Relaxed structures from a DFT study of one V atom on free-standing pristine monolayer 1H-MoS2

They can include metastable forms and reference structures, such as a clean host or a free molecule. Learned potentials proposed many of the starting structures, and made any amorphous part.

A slab (Mo27S54V, net moment 3 μB), relaxed in r2SCAN+rVV10:
82
Lattice="14.2758 8.2421 0 -14.2758 8.2421 0 0 0 17" pbc="T T F"
S -0.001 3.633 6.33
S -6.353 3.667 6.279
S -3.174 3.665 6.294
S 3.172 3.665 6.294
S 6.351 3.667 6.278
S -11.131 6.426 6.33
S -7.945 6.416 6.286
S -4.763 6.412 6.274
S -1.586 6.396 6.286
S 1.584 6.396 6.286
S 4.761 6.412 6.274
S 7.943 6.416 6.286
S 11.129 6.426 6.33
S -9.517 9.157 6.294
S -6.343 9.16 6.274
S -3.173 9.154 6.274
S -0.001 9.15 6.278
S 3.171 9.154 6.274
S 6.34 9.16 6.274
S 9.514 9.157 6.294
S -4.748 11.914 6.286
S -1.589 11.904 6.294
S 1.587 11.904 6.294
S 4.746 11.914 6.286
S -1.579 0.911 6.369
S 1.577 0.911 6.369
S -0.001 14.662 6.369
Mo -7.936 4.581 7.839
Mo -4.769 4.588 7.837
Mo 4.767 4.588 7.837
Mo 7.934 4.581 7.839
Mo -6.347 7.329 7.833
Mo -3.176 7.324 7.833
Mo -0.001 7.322 7.839
Mo 3.174 7.324 7.833
Mo 6.344 7.329 7.833
Mo -7.92 10.077 7.837
Mo -4.757 10.073 7.833
Mo -1.59 10.062 7.837
Mo 1.588 10.062 7.837
Mo 4.755 10.073 7.833
Mo 7.918 10.077 7.837
Mo -0.001 1.848 7.923
Mo -3.208 1.852 7.858
Mo 3.206 1.851 7.858
Mo -1.591 4.582 7.861
Mo 1.588 4.582 7.861
Mo -12.676 7.318 7.923
Mo -9.514 7.328 7.861
Mo 9.512 7.327 7.861
Mo 12.674 7.318 7.923
Mo -3.175 12.817 7.861
Mo -0.001 12.781 7.858
Mo 3.172 12.816 7.862
S -6.354 3.667 9.393
S -3.2 3.689 9.408
S -0.001 3.701 9.445
S 3.198 3.689 9.408
S 6.351 3.667 9.393
S -11.071 6.391 9.446
S -7.92 6.408 9.401
S -4.764 6.417 9.39
S -1.591 6.422 9.401
S 1.589 6.422 9.401
S 4.762 6.417 9.391
S 7.918 6.408 9.401
S 11.069 6.391 9.446
S -0.001 9.149 9.393
S -9.482 9.168 9.408
S -6.337 9.158 9.391
S -3.177 9.15 9.391
S 3.175 9.15 9.39
S 6.335 9.158 9.391
S 9.48 9.168 9.408
S -4.767 11.896 9.401
S -1.596 11.869 9.408
S 1.594 11.869 9.408
S 4.765 11.896 9.401
S -1.678 0.968 9.511
S 1.676 0.968 9.512
S -0.002 14.549 9.512
V -0.001 0.002 10.726

A slab (Mo27S54V, net moment 3 μB), relaxed in r2SCAN+rVV10:
82
Lattice="14.2758 8.2421 0 -14.2758 8.2421 0 0 0 17" pbc="T T F"
S -12.527 9.064 6.644
S 3.169 3.698 6.812
S 0.012 3.845 6.82
S 4.78 6.413 6.791
S 7.923 6.392 6.801
S 1.61 6.458 6.824
S -9.497 9.147 6.816
S -6.343 9.104 6.834
S -3.175 9.128 6.826
S 12.536 9.056 6.82
S 0.012 9.173 6.801
S 3.201 9.202 6.789
S 6.369 9.174 6.826
S -7.935 11.875 6.802
S -4.783 11.857 6.789
S -1.579 11.885 6.791
S 1.61 11.923 6.803
S 4.805 11.93 6.834
S -3.202 14.607 6.824
S -0.033 14.638 6.813
S 3.191 14.64 6.816
S -6.269 3.675 6.904
S -4.731 6.338 6.904
S -7.904 6.395 6.858
S -1.581 6.409 6.886
S 9.52 9.153 6.886
S -3.08 3.609 7.029
Mo 0.025 1.816 7.935
Mo 3.17 1.859 8.335
Mo 3.213 7.378 8.342
Mo -3.197 12.759 8.342
Mo 1.561 15.556 8.335
Mo -7.903 4.579 8.425
Mo 4.77 4.58 8.357
Mo 1.634 4.661 8.422
Mo -9.516 7.325 8.385
Mo -6.331 7.302 8.426
Mo -3.168 7.335 8.422
Mo 6.349 7.318 8.361
Mo 9.479 7.278 8.39
Mo 0.023 7.382 8.39
Mo -4.768 10.049 8.372
Mo -7.928 10.055 8.377
Mo -1.577 10.073 8.361
Mo 1.603 10.096 8.353
Mo 4.774 10.093 8.372
Mo 7.924 10.065 8.421
Mo -6.356 12.794 8.353
Mo 0.004 12.81 8.358
Mo 3.19 12.827 8.377
Mo -1.634 15.486 8.422
Mo -4.701 4.545 8.506
Mo -1.48 4.665 8.543
Mo 11.08 9.938 8.543
S 1.392 1.028 9.766
S 3.202 3.67 9.923
S -11.131 6.431 9.918
S 4.768 6.416 9.909
S 7.898 6.364 9.929
S 1.673 6.537 9.922
S 6.321 9.138 9.94
S -9.549 9.171 9.918
S -6.347 9.153 9.949
S -3.168 9.188 9.94
S 0.023 9.209 9.929
S 3.189 9.191 9.914
S -7.932 11.894 9.919
S -4.78 11.873 9.914
S -1.586 11.893 9.91
S 1.595 11.911 9.919
S 4.761 11.909 9.949
S -3.239 14.513 9.922
S 0.008 14.623 9.923
V -0.674 2.219 10.042
S -7.942 6.416 9.971
S -4.739 6.413 10.009
S -1.569 6.543 9.998
S 9.41 9.076 9.998
S 7.938 11.886 10.008
S -3.043 3.588 10.095
S 0.152 4.251 10.356
S 12.254 8.732 10.356

A slab (Mo27S54V, net moment 3 μB), relaxed in r2SCAN+rVV10:
82
Lattice="14.2758 8.2421 0 -14.2758 8.2421 0 0 0 17" pbc="T T F"
S -1.587 6.659 6.835
S -12.489 9.034 6.845
S 9.314 9.034 6.845
S 3.181 3.643 6.949
S -7.898 6.39 6.943
S -4.746 6.423 6.947
S 1.571 6.423 6.947
S 4.723 6.39 6.943
S 7.864 6.361 6.936
S 11.087 6.417 6.947
S -9.442 9.127 6.936
S 6.267 9.127 6.935
S -6.32 9.159 6.938
S -3.187 9.246 6.935
S 0.012 9.246 6.935
S 3.145 9.159 6.938
S -7.943 11.883 6.937
S -4.773 11.931 6.937
S -1.587 11.947 6.942
S 1.598 11.931 6.937
S 4.768 11.882 6.937
S 7.92 11.885 6.948
S 3.237 14.603 6.936
S 0.014 14.659 6.947
S -1.587 0.935 6.979
S -3.198 3.604 6.983
S 0.024 3.604 6.983
Mo 0.391 1.613 8.5
V -1.587 2.8 8.5
Mo -4.787 4.594 8.5
Mo 1.612 4.594 8.5
Mo 4.754 4.556 8.5
Mo -1.588 5.084 8.5
Mo -9.47 7.299 8.5
Mo -6.322 7.33 8.5
Mo 3.147 7.33 8.5
Mo 6.295 7.299 8.5
Mo 9.43 7.272 8.5
Mo -3.183 7.439 8.5
Mo 0.008 7.438 8.5
Mo 10.711 9.855 8.5
Mo -11.017 10.02 8.5
Mo 7.842 10.021 8.5
Mo -7.897 10.058 8.5
Mo -4.764 10.118 8.5
Mo -1.587 10.132 8.5
Mo 1.59 10.118 8.5
Mo 4.722 10.058 8.5
Mo -6.377 12.8 8.5
Mo -3.188 12.841 8.5
Mo 0.014 12.841 8.5
Mo 3.202 12.8 8.5
Mo 6.348 12.797 8.5
Mo -1.588 15.548 8.5
Mo 1.67 15.514 8.5
S -1.587 0.936 10.021
S -3.198 3.604 10.016
S 0.023 3.604 10.016
S 3.181 3.643 10.051
S -7.898 6.39 10.057
S -4.746 6.423 10.053
S 1.571 6.423 10.053
S 4.723 6.39 10.057
S 7.864 6.361 10.064
S 11.087 6.417 10.053
S -9.442 9.126 10.064
S 6.268 9.127 10.064
S -6.32 9.159 10.062
S -3.187 9.246 10.065
S 0.012 9.246 10.065
S 3.145 9.159 10.062
S -7.943 11.883 10.063
S -4.773 11.931 10.063
S -1.587 11.947 10.058
S 1.598 11.931 10.063
S 4.768 11.882 10.063
S 7.92 11.885 10.051
S 3.237 14.603 10.064
S 0.014 14.659 10.053
S -1.588 6.659 10.165
S -12.489 9.034 10.155
S 9.314 9.034 10.155

A slab (Mo27S54V, net moment 3 μB), relaxed in r2SCAN+rVV10:
82
Lattice="14.2758 8.2421 0 -14.2758 8.2421 0 0 0 17" pbc="T T F"
S 12.688 8.799 5.912
V -1.587 1.771 7.551
S -3.139 3.607 7.872
S -0.035 3.607 7.872
S 3.179 3.646 7.91
S 6.344 3.667 7.898
S -11.113 6.423 7.91
S -7.939 6.412 7.896
S -4.764 6.399 7.888
S -1.587 6.397 7.888
S 1.589 6.399 7.888
S 4.765 6.412 7.897
S 7.938 6.423 7.91
S 11.117 6.483 7.903
S -9.529 9.161 7.91
S -6.348 9.165 7.887
S -3.175 9.162 7.875
S 0 9.162 7.875
S 3.173 9.165 7.887
S 6.355 9.161 7.91
S -4.755 11.929 7.884
S -1.587 11.93 7.874
S 1.581 11.929 7.884
S 4.758 11.909 7.898
S 7.922 11.888 7.91
S -0.016 14.726 7.903
S 1.561 0.919 7.951
S 9.54 9.161 7.951
Mo -4.761 4.564 9.449
Mo 1.586 4.565 9.449
Mo -6.344 7.329 9.441
Mo -3.173 7.325 9.433
Mo -0.001 7.325 9.433
Mo 3.169 7.329 9.441
Mo 12.688 7.426 9.444
Mo -4.754 10.085 9.435
Mo -1.587 10.085 9.427
Mo 1.579 10.085 9.434
Mo -3.163 12.849 9.437
Mo -0.012 12.849 9.437
Mo -7.932 4.582 9.456
Mo -1.587 4.574 9.462
Mo 4.758 4.582 9.456
Mo 7.932 4.585 9.451
Mo -12.695 7.336 9.478
Mo -9.516 7.329 9.463
Mo 6.341 7.329 9.463
Mo 9.521 7.336 9.479
Mo -11.098 10.071 9.489
Mo -7.928 10.076 9.453
Mo 4.754 10.076 9.453
Mo 7.923 10.071 9.489
Mo 3.169 12.827 9.451
Mo 0.045 1.833 9.573
Mo 11.057 10.075 9.573
S -6.343 3.679 11.02
S -3.176 3.706 11.047
S 0.002 3.706 11.047
S 3.169 3.679 11.02
S 6.349 3.666 11.009
S -7.923 6.416 11.01
S -4.76 6.408 10.993
S -1.587 6.421 10.995
S 1.586 6.409 10.993
S 4.748 6.416 11.01
S 7.926 6.402 11.019
S 11.144 6.437 11.003
S -9.496 9.156 11.025
S -6.331 9.164 10.997
S -3.169 9.165 10.985
S -0.006 9.165 10.985
S 3.157 9.164 10.997
S 6.321 9.156 11.025
S -4.743 11.918 10.994
S -1.587 11.918 10.986
S 1.569 11.918 10.994
S 4.752 11.908 11.009
S 3.175 14.644 11.019
S -0.043 14.679 11.003
S -1.587 0.934 11.066
S -12.645 9.124 11.088
S 9.47 9.124 11.088

A slab (Mo27S54V, net moment 3 μB), relaxed in r2SCAN+rVV10:
82
Lattice="14.2758 8.2421 0 -14.2758 8.2421 0 0 0 17" pbc="T T F"
V -1.587 2.748 6.274
S -3.264 3.715 7.488
S 0.09 3.715 7.488
S 12.688 9.054 7.488
S 3.208 3.673 7.592
S -7.94 6.415 7.607
S -4.787 6.437 7.592
S -1.587 6.449 7.555
S 1.612 6.437 7.592
S 4.765 6.415 7.607
S 7.922 6.401 7.599
S -12.657 9.138 7.555
S 9.483 9.139 7.555
S -9.506 9.156 7.599
S -6.351 9.165 7.61
S -3.178 9.169 7.599
S 0.003 9.169 7.599
S 3.176 9.165 7.61
S 6.332 9.156 7.599
S -7.923 11.906 7.61
S -4.763 11.898 7.61
S -1.587 11.896 7.607
S 1.589 11.898 7.61
S 4.749 11.906 7.61
S 7.894 11.915 7.592
S -3.182 14.616 7.592
S 0.008 14.616 7.592
S 3.179 14.643 7.599
Mo 0.014 1.823 9.077
Mo 3.176 1.833 9.139
Mo -4.794 4.599 9.142
Mo -1.587 4.595 9.077
Mo 1.619 4.599 9.142
Mo -3.177 7.329 9.139
Mo 0.002 7.329 9.139
Mo 9.515 7.322 9.139
Mo 7.926 10.075 9.139
Mo 11.088 10.065 9.077
Mo -1.587 15.529 9.143
Mo 1.586 15.564 9.139
Mo 4.77 4.582 9.163
Mo -9.522 7.328 9.161
Mo -6.355 7.335 9.163
Mo 3.181 7.335 9.163
Mo 6.348 7.328 9.161
Mo -7.933 10.077 9.167
Mo -4.762 10.071 9.167
Mo -1.587 10.069 9.161
Mo 1.587 10.072 9.167
Mo 4.758 10.077 9.167
Mo -6.343 12.82 9.167
Mo -3.176 12.809 9.163
Mo 0.002 12.809 9.163
Mo 3.168 12.82 9.167
Mo 6.332 12.825 9.163
S -1.587 0.925 10.631
S -3.165 3.658 10.631
S -0.009 3.659 10.631
S 1.559 0.931 10.67
S 3.173 3.662 10.706
S 6.347 3.666 10.726
S -11.116 6.419 10.714
S -7.939 6.414 10.722
S -4.76 6.412 10.706
S -1.587 6.38 10.67
S 1.585 6.412 10.706
S 4.764 6.414 10.722
S 7.942 6.419 10.714
S 11.101 6.409 10.707
S -3.172 9.143 10.714
S -0.002 9.143 10.714
S -9.531 9.164 10.714
S -6.35 9.159 10.726
S 3.175 9.16 10.726
S 6.357 9.164 10.714
S 9.543 9.173 10.67
S -4.759 11.901 10.726
S -1.587 11.897 10.722
S 1.585 11.901 10.726
S 4.754 11.908 10.726
S 7.928 11.905 10.706
S 0 14.651 10.707

A slab (Mo27S54V, net moment 3 μB), relaxed in r2SCAN+rVV10:
82
Lattice="14.2758 8.2421 0 -14.2758 8.2421 0 0 0 17" pbc="T T F"
S -1.578 0.939 5.932
S -12.634 9.128 5.91
S 9.479 9.128 5.91
S -6.334 3.683 5.98
S -3.167 3.712 5.952
S 0.012 3.712 5.951
S 3.179 3.683 5.979
S 6.359 3.67 5.991
S -11.091 6.406 5.98
S -7.913 6.42 5.99
S -4.751 6.413 6.007
S -1.578 6.427 6.005
S 1.596 6.414 6.007
S 4.758 6.42 5.99
S 7.935 6.406 5.98
S 11.153 6.442 5.996
S -9.486 9.161 5.975
S -6.322 9.168 6.003
S -3.159 9.169 6.015
S 0.004 9.169 6.015
S 3.166 9.168 6.003
S 6.331 9.161 5.975
S -4.734 11.922 6.005
S -1.578 11.922 6.013
S 1.579 11.922 6.006
S 4.762 11.912 5.991
S -0.033 14.684 5.996
Mo 0.054 1.838 7.424
Mo 11.066 10.08 7.425
Mo -7.923 4.586 7.544
Mo -1.578 4.579 7.536
Mo 1.596 4.57 7.55
Mo 4.767 4.586 7.543
Mo 7.942 4.589 7.549
Mo -12.685 7.34 7.52
Mo -9.507 7.333 7.537
Mo 6.351 7.333 7.537
Mo 9.53 7.34 7.52
Mo -11.088 10.076 7.51
Mo -7.919 10.081 7.548
Mo 4.764 10.081 7.548
Mo 7.933 10.076 7.51
Mo 3.178 12.831 7.549
Mo -4.752 4.569 7.551
Mo -6.335 7.334 7.559
Mo -3.164 7.329 7.567
Mo 0.008 7.329 7.566
Mo 3.179 7.334 7.558
Mo 12.698 7.432 7.554
Mo -4.745 10.09 7.566
Mo -1.578 10.089 7.573
Mo 1.589 10.09 7.565
Mo -3.153 12.853 7.562
Mo -0.003 12.853 7.562
S 1.57 0.923 9.048
S 9.55 9.165 9.048
S -3.129 3.611 9.127
S -0.026 3.612 9.127
S 3.189 3.65 9.09
S 6.353 3.672 9.102
S -11.104 6.428 9.09
S -7.93 6.417 9.104
S -4.754 6.403 9.112
S -1.578 6.401 9.112
S 1.599 6.403 9.112
S 4.774 6.417 9.103
S 7.948 6.428 9.09
S 11.127 6.488 9.095
S -9.52 9.166 9.09
S -6.338 9.17 9.114
S -3.165 9.167 9.125
S 0.01 9.166 9.125
S 3.183 9.17 9.114
S 6.365 9.165 9.09
S -4.745 11.934 9.115
S -1.578 11.935 9.126
S 1.59 11.934 9.115
S 4.767 11.914 9.102
S 7.932 11.892 9.09
S -0.007 14.73 9.096
V -1.576 1.776 9.446
S 12.701 8.812 11.09

A slab (Mo27S54V, net moment 3 μB), relaxed in r2SCAN+rVV10:
82
Lattice="14.2758 8.2421 0 -14.2758 8.2421 0 0 0 17" pbc="T T F"
S -1.585 0.931 6.338
S 1.558 0.932 6.339
S -6.356 3.672 6.276
S -3.185 3.67 6.295
S -0.013 3.654 6.339
S 3.158 3.67 6.295
S 6.329 3.672 6.276
S -11.123 6.422 6.284
S -7.949 6.42 6.274
S -4.772 6.415 6.276
S -1.599 6.411 6.284
S 1.573 6.411 6.284
S 4.745 6.415 6.276
S 7.921 6.42 6.274
S 11.095 6.421 6.284
S -9.537 9.169 6.284
S -6.359 9.165 6.27
S -3.185 9.165 6.27
S -0.013 9.161 6.274
S 3.158 9.165 6.27
S 6.332 9.165 6.27
S 9.509 9.168 6.284
S -4.772 11.914 6.27
S -1.597 11.914 6.276
S 1.57 11.914 6.276
S 4.745 11.914 6.27
S -0.013 14.661 6.295
Mo -7.946 4.586 7.828
Mo -4.777 4.589 7.841
Mo 4.751 4.59 7.841
Mo 7.919 4.586 7.828
Mo -9.529 7.333 7.839
Mo -6.359 7.335 7.829
Mo -3.188 7.339 7.832
Mo -0.013 7.336 7.839
Mo 3.162 7.339 7.832
Mo 6.332 7.335 7.828
Mo 9.502 7.333 7.839
Mo -7.938 10.081 7.832
Mo -4.772 10.081 7.825
Mo -1.6 10.08 7.828
Mo 1.573 10.08 7.829
Mo 4.745 10.081 7.825
Mo 7.911 10.081 7.832
Mo -3.189 12.823 7.832
Mo -0.013 12.822 7.841
Mo 3.163 12.823 7.832
Mo -3.206 1.849 7.858
Mo -0.014 1.839 7.894
Mo 3.179 1.85 7.858
Mo -1.619 4.598 7.858
Mo 1.592 4.598 7.858
Mo -1.6 15.553 7.858
Mo 1.573 15.554 7.858
S -3.205 3.681 9.412
S 3.178 3.682 9.413
S 6.341 3.671 9.389
S -7.94 6.415 9.388
S -4.777 6.426 9.389
S -1.609 6.442 9.399
S 1.583 6.442 9.399
S 4.75 6.426 9.389
S 7.913 6.415 9.388
S 11.074 6.397 9.399
S -9.505 9.162 9.399
S -6.352 9.165 9.385
S -3.189 9.171 9.385
S -0.013 9.17 9.388
S 3.162 9.171 9.385
S 6.325 9.165 9.385
S 9.477 9.162 9.399
S -4.776 11.908 9.385
S -1.604 11.905 9.389
S 1.577 11.905 9.389
S 4.749 11.908 9.385
S 7.908 11.913 9.389
S -0.014 14.638 9.412
S 3.175 14.639 9.399
S -0.013 3.765 9.493
S -12.621 9.118 9.493
S 12.593 9.117 9.493
V -0.014 1.838 10.73
